Relaxed structures from a DFT study of the reaction SiMe3* → SiMe2* + Me* (further dissociation; following SiMe3(NMe2) → SiMe3* + NMe2*; the grafted Si is bonded to one Al of the surface) on bare Al(111)

They can include metastable forms and reference structures, such as a clean host or a free molecule. Learned potentials proposed many of the starting structures, and made any amorphous part.

A slab (Al64C5H15NSi), relaxed in r2SCAN+rVV10 with the first 32 atoms held:
86
Lattice="11.281 0 0 -5.6405 9.7696 0 0 0 25" pbc="T T F"
Al 0 1.628 6
Al 2.82 1.628 6
Al 5.64 1.628 6
Al 8.461 1.628 6
Al -1.41 4.071 6
Al 1.41 4.071 6
Al 4.23 4.071 6
Al 7.051 4.071 6
Al -2.82 6.513 6
Al 0 6.513 6
Al 2.82 6.513 6
Al 5.64 6.513 6
Al -4.23 8.956 6
Al -1.41 8.956 6
Al 1.41 8.956 6
Al 4.23 8.956 6
Al 1.41 0.814 8.303
Al 4.23 0.814 8.303
Al 7.051 0.814 8.303
Al 9.871 0.814 8.303
Al 0 3.257 8.303
Al 2.82 3.257 8.303
Al 5.64 3.257 8.303
Al 8.461 3.257 8.303
Al -1.41 5.699 8.303
Al 1.41 5.699 8.303
Al 4.23 5.699 8.303
Al 7.051 5.699 8.303
Al -2.82 8.141 8.303
Al 0 8.141 8.303
Al 2.82 8.141 8.303
Al 5.64 8.141 8.303
Al 2.775 0.016 10.642
Al 5.637 0.021 10.602
Al 8.456 0.015 10.587
Al -1.404 2.433 10.589
Al 1.449 2.444 10.566
Al 4.205 2.411 10.59
Al 7.056 2.443 10.588
Al -0.001 4.893 10.577
Al 2.815 4.905 10.563
Al 5.643 4.874 10.568
Al 8.464 4.875 10.569
Al -1.409 7.332 10.567
Al 1.402 7.343 10.586
Al 4.227 7.33 10.581
Al 7.044 7.329 10.594
Al -5.627 9.75 10.602
Al 0.148 1.628 12.844
Al 4.209 4.042 12.823
Al -2.795 6.473 12.826
Al 5.607 1.64 12.911
Al 8.489 1.634 12.911
Al -1.374 4.059 12.886
Al 1.436 4.069 12.859
Al 7.084 4.055 12.877
Al 0.015 6.527 12.893
Al 2.811 6.531 12.894
Al 5.614 6.454 12.881
Al 4.217 8.94 12.866
Al -1.408 8.994 12.853
Al 1.412 8.976 12.91
Al -4.276 8.831 13.177
Al 2.678 1.156 14.285
N -3.917 9.3 15.078
H -2.174 8.115 15.345
H -0.078 0.612 15.387
H 4.357 4.641 15.567
C -3.108 8.348 15.86
C -5.097 9.639 15.892
H 5.468 3.342 16.014
H 1.353 4.362 15.975
H -3.655 7.41 16.014
H 5.568 8.749 16.073
Si 3.088 2.59 16.31
C 4.518 3.818 16.268
C 1.532 3.58 16.718
H 0.637 2.957 16.76
H -2.861 8.769 16.839
H 0.849 0.28 16.86
H 4.617 4.259 17.267
H 4.332 0.852 17.639
H 1.65 4.068 17.692
C 3.466 1.496 17.809
H 2.627 0.864 18.104
H 3.699 2.146 18.659

A slab (Al64C5H15NSi), relaxed in r2SCAN+rVV10 with the first 32 atoms held:
86
Lattice="11.281 0 0 -5.6405 9.7696 0 0 0 25" pbc="T T F"
Al 0 1.628 6
Al 2.82 1.628 6
Al 5.64 1.628 6
Al 8.461 1.628 6
Al -1.41 4.071 6
Al 1.41 4.071 6
Al 4.23 4.071 6
Al 7.051 4.071 6
Al -2.82 6.513 6
Al 0 6.513 6
Al 2.82 6.513 6
Al 5.64 6.513 6
Al -4.23 8.956 6
Al -1.41 8.956 6
Al 1.41 8.956 6
Al 4.23 8.956 6
Al 1.41 0.814 8.303
Al 4.23 0.814 8.303
Al 7.051 0.814 8.303
Al 9.871 0.814 8.303
Al 0 3.257 8.303
Al 2.82 3.257 8.303
Al 5.64 3.257 8.303
Al 8.461 3.257 8.303
Al -1.41 5.699 8.303
Al 1.41 5.699 8.303
Al 4.23 5.699 8.303
Al 7.051 5.699 8.303
Al -2.82 8.141 8.303
Al 0 8.141 8.303
Al 2.82 8.141 8.303
Al 5.64 8.141 8.303
Al 5.645 0.008 10.598
Al 8.462 0.006 10.576
Al 1.449 2.441 10.592
Al 4.213 2.427 10.621
Al 7.057 2.444 10.581
Al 9.863 2.442 10.563
Al 0.001 4.886 10.571
Al 2.826 4.884 10.61
Al 5.654 4.885 10.565
Al 8.46 4.879 10.553
Al -1.404 7.337 10.565
Al 1.412 7.329 10.572
Al 4.238 7.329 10.578
Al -4.228 7.359 10.586
Al -5.62 9.751 10.582
Al 2.786 0.03 10.679
Al 0.006 1.645 12.779
Al -2.802 6.496 12.804
Al 5.634 1.631 12.9
Al 8.464 1.638 12.89
Al -1.404 4.09 12.86
Al 1.457 4.055 12.906
Al 4.235 4.076 12.888
Al 7.078 4.084 12.861
Al 0.033 6.497 12.893
Al 2.831 6.541 12.866
Al 5.644 6.516 12.877
Al -1.341 8.936 12.865
Al 1.454 8.96 12.89
Al 4.244 8.955 12.874
Al -4.217 8.946 13.235
Al 3.395 0.64 15.002
Si 2.843 3.082 15.011
N -3.869 9.255 15.181
H 0.363 1.049 15.443
H -2.648 7.535 15.45
H 0.375 3.319 15.711
H 5.247 3.647 15.705
C 0.683 0.133 15.939
H 6.929 7.308 15.893
C -3.515 8.016 15.908
C 4.241 3.907 16.038
H 4.148 4.997 16.037
H 5.459 9.235 16.02
C 1.349 3.642 16.081
H 1.336 4.733 16.157
C 4.602 0.228 16.518
H 5.48 0.88 16.48
H -0.675 8.966 16.519
H -3.265 8.244 16.948
H 1.019 0.388 16.95
H 1.487 3.238 17.09
H 4.127 3.559 17.07
H 4.111 0.408 17.482

A slab (Al64C5H15NSi), relaxed in r2SCAN+rVV10 with the first 32 atoms held:
86
Lattice="11.281 0 0 -5.6405 9.7696 0 0 0 25" pbc="T T F"
Al 0 1.628 6
Al 2.82 1.628 6
Al 5.64 1.628 6
Al 8.461 1.628 6
Al -1.41 4.071 6
Al 1.41 4.071 6
Al 4.23 4.071 6
Al 7.051 4.071 6
Al -2.82 6.513 6
Al 0 6.513 6
Al 2.82 6.513 6
Al 5.64 6.513 6
Al -4.23 8.956 6
Al -1.41 8.956 6
Al 1.41 8.956 6
Al 4.23 8.956 6
Al 1.41 0.814 8.303
Al 4.23 0.814 8.303
Al 7.051 0.814 8.303
Al 9.871 0.814 8.303
Al 0 3.257 8.303
Al 2.82 3.257 8.303
Al 5.64 3.257 8.303
Al 8.461 3.257 8.303
Al -1.41 5.699 8.303
Al 1.41 5.699 8.303
Al 4.23 5.699 8.303
Al 7.051 5.699 8.303
Al -2.82 8.141 8.303
Al 0 8.141 8.303
Al 2.82 8.141 8.303
Al 5.64 8.141 8.303
Al 5.646 4.88 10.548
Al 5.625 0.017 10.608
Al 8.451 0.025 10.561
Al -1.401 2.445 10.594
Al 1.444 2.438 10.591
Al 4.209 2.418 10.629
Al 7.044 2.44 10.594
Al 0 4.887 10.575
Al 2.818 4.902 10.561
Al 8.462 4.87 10.566
Al -4.228 7.34 10.591
Al -1.411 7.31 10.561
Al 1.403 7.334 10.577
Al 4.229 7.329 10.554
Al -5.616 9.762 10.598
Al 2.785 0.021 10.674
Al 4.231 4.101 12.817
Al -2.816 6.436 12.847
Al 5.629 6.487 12.847
Al -1.428 8.867 12.827
Al 4.213 8.939 12.798
Al 0.102 1.619 12.889
Al 8.481 1.614 12.908
Al -1.388 4.047 12.884
Al 1.449 4.058 12.873
Al 7.075 4.054 12.859
Al 0.022 6.478 12.887
Al 2.813 6.534 12.877
Al 1.412 8.952 12.868
Al 5.636 1.635 12.978
Al -4.251 8.858 13.27
Al 1.886 1.256 15.052
Si 4.375 1.572 15.157
N -4.232 9.11 15.255
H 4.999 9.637 15.438
H -2.289 8.32 15.549
H 4.036 4.047 15.695
H 5.369 7.95 15.853
C 5.734 8.982 15.912
H -0.217 9.12 15.862
H -3.605 7.236 16.029
C -3.275 8.282 16.009
C 4.605 3.213 16.113
H 5.659 3.503 16.147
C 5.307 0.348 16.289
H -0.124 2.262 16.406
C 0.967 2.316 16.45
H 1.244 3.371 16.363
H 6.31 0.744 16.476
H -3.189 8.636 17.043
H 5.808 9.269 16.966
H 4.26 3.064 17.142
H 4.802 0.252 17.255
H 1.278 1.984 17.448

A slab (Al64C5H15NSi), relaxed in r2SCAN+rVV10 with the first 32 atoms held:
86
Lattice="11.281 0 0 -5.6405 9.7696 0 0 0 25" pbc="T T F"
Al 0 1.628 6
Al 2.82 1.628 6
Al 5.64 1.628 6
Al 8.461 1.628 6
Al -1.41 4.071 6
Al 1.41 4.071 6
Al 4.23 4.071 6
Al 7.051 4.071 6
Al -2.82 6.513 6
Al 0 6.513 6
Al 2.82 6.513 6
Al 5.64 6.513 6
Al -4.23 8.956 6
Al -1.41 8.956 6
Al 1.41 8.956 6
Al 4.23 8.956 6
Al 1.41 0.814 8.303
Al 4.23 0.814 8.303
Al 7.051 0.814 8.303
Al 9.871 0.814 8.303
Al 0 3.257 8.303
Al 2.82 3.257 8.303
Al 5.64 3.257 8.303
Al 8.461 3.257 8.303
Al -1.41 5.699 8.303
Al 1.41 5.699 8.303
Al 4.23 5.699 8.303
Al 7.051 5.699 8.303
Al -2.82 8.141 8.303
Al 0 8.141 8.303
Al 2.82 8.141 8.303
Al 5.64 8.141 8.303
Al 2.773 0.024 10.639
Al 5.651 0.011 10.561
Al 8.469 0.007 10.575
Al 1.439 2.433 10.589
Al 4.202 2.413 10.613
Al 9.87 2.44 10.571
Al 7.058 2.451 10.578
Al 0.001 4.9 10.609
Al 2.817 4.888 10.578
Al 5.639 4.873 10.576
Al 8.46 4.881 10.553
Al -4.23 7.348 10.585
Al -1.382 7.313 10.611
Al 1.394 7.316 10.592
Al 4.233 7.33 10.582
Al -5.63 9.75 10.58
Al 0.026 1.611 12.807
Al -2.826 6.485 12.814
Al -1.374 8.978 12.786
Al 1.459 8.973 12.843
Al 5.665 1.638 12.879
Al 8.477 1.627 12.892
Al 1.424 4.048 12.888
Al -1.42 4.057 12.859
Al 4.233 4.054 12.88
Al 7.075 4.077 12.875
Al 2.828 6.512 12.877
Al 5.633 6.508 12.864
Al 4.253 8.945 12.888
Al 0.027 6.49 13.113
Al -4.205 8.938 13.312
N -3.945 9.058 15.311
Al -1.988 9.265 15.342
H 1.354 1.381 15.451
Si -0.582 7.192 15.474
H -3.912 6.958 15.624
H -0.057 0.375 15.832
C 1.031 0.456 15.931
H 3.75 2.009 15.998
H -2.159 5.275 15.968
H 5.81 7.729 15.969
C -4.383 7.848 16.041
H 1.461 8.594 15.976
C 4.171 1.078 16.391
H 5.26 1.188 16.388
C -1.272 5.703 16.438
H 1.727 6.901 16.404
C 0.991 7.709 16.412
H -0.513 4.917 16.491
H 1.281 0.518 16.995
H -4.111 7.92 17.1
H 3.859 0.992 17.438
H -1.532 5.993 17.46
H 0.745 7.938 17.453

A slab (Al64C5H15NSi), relaxed in r2SCAN+rVV10 with the first 32 atoms held:
86
Lattice="11.281 0 0 -5.6405 9.7696 0 0 0 25" pbc="T T F"
Al 0 1.628 6
Al 2.82 1.628 6
Al 5.64 1.628 6
Al 8.461 1.628 6
Al -1.41 4.071 6
Al 1.41 4.071 6
Al 4.23 4.071 6
Al 7.051 4.071 6
Al -2.82 6.513 6
Al 0 6.513 6
Al 2.82 6.513 6
Al 5.64 6.513 6
Al -4.23 8.956 6
Al -1.41 8.956 6
Al 1.41 8.956 6
Al 4.23 8.956 6
Al 1.41 0.814 8.303
Al 4.23 0.814 8.303
Al 7.051 0.814 8.303
Al 9.871 0.814 8.303
Al 0 3.257 8.303
Al 2.82 3.257 8.303
Al 5.64 3.257 8.303
Al 8.461 3.257 8.303
Al -1.41 5.699 8.303
Al 1.41 5.699 8.303
Al 4.23 5.699 8.303
Al 7.051 5.699 8.303
Al -2.82 8.141 8.303
Al 0 8.141 8.303
Al 2.82 8.141 8.303
Al 5.64 8.141 8.303
Al 0.012 9.767 10.548
Al 1.436 2.448 10.599
Al 4.203 2.429 10.635
Al 7.061 2.445 10.559
Al 9.861 2.452 10.566
Al -0.009 4.893 10.568
Al 2.835 4.868 10.626
Al 5.642 4.869 10.593
Al 8.458 4.885 10.571
Al -4.219 7.34 10.604
Al -1.409 7.327 10.568
Al 1.417 7.316 10.579
Al 4.244 7.303 10.571
Al -5.608 9.74 10.597
Al 2.832 9.769 10.56
Al 2.78 0.035 10.672
Al -0.041 1.641 12.806
Al 5.677 1.602 12.817
Al 4.238 8.924 12.832
Al -1.378 8.954 12.804
Al 8.462 1.612 12.867
Al -1.448 4.097 12.872
Al 1.356 4.07 12.878
Al 7.064 4.059 12.874
Al -2.827 6.507 12.879
Al -0.007 6.524 12.889
Al 2.822 6.511 12.88
Al 5.648 6.503 12.9
Al 1.44 8.937 12.877
Al 4.238 4.037 13.007
Al -4.184 8.986 13.291
Al 1.316 1.62 15.109
Si 3.325 3.121 15.191
N -4.061 9.423 15.252
H -1.951 9.516 15.435
H 5.144 9.101 15.58
H 5.244 1.52 15.721
H 1.914 5.122 15.866
C -2.806 9.063 15.939
H 6.18 7.723 15.996
H -2.665 7.976 15.952
C 6.104 8.817 16.014
C 4.803 2.41 16.174
H 5.59 3.164 16.264
C 2.781 4.595 16.271
H -0.982 1.706 16.372
H -0.175 3.273 16.372
H 3.595 5.318 16.373
C -0.009 2.195 16.466
H -2.821 9.424 16.974
H -5.159 9.156 17.054
H 4.47 2.146 17.184
H 2.517 4.238 17.272
H 0.357 2.015 17.484
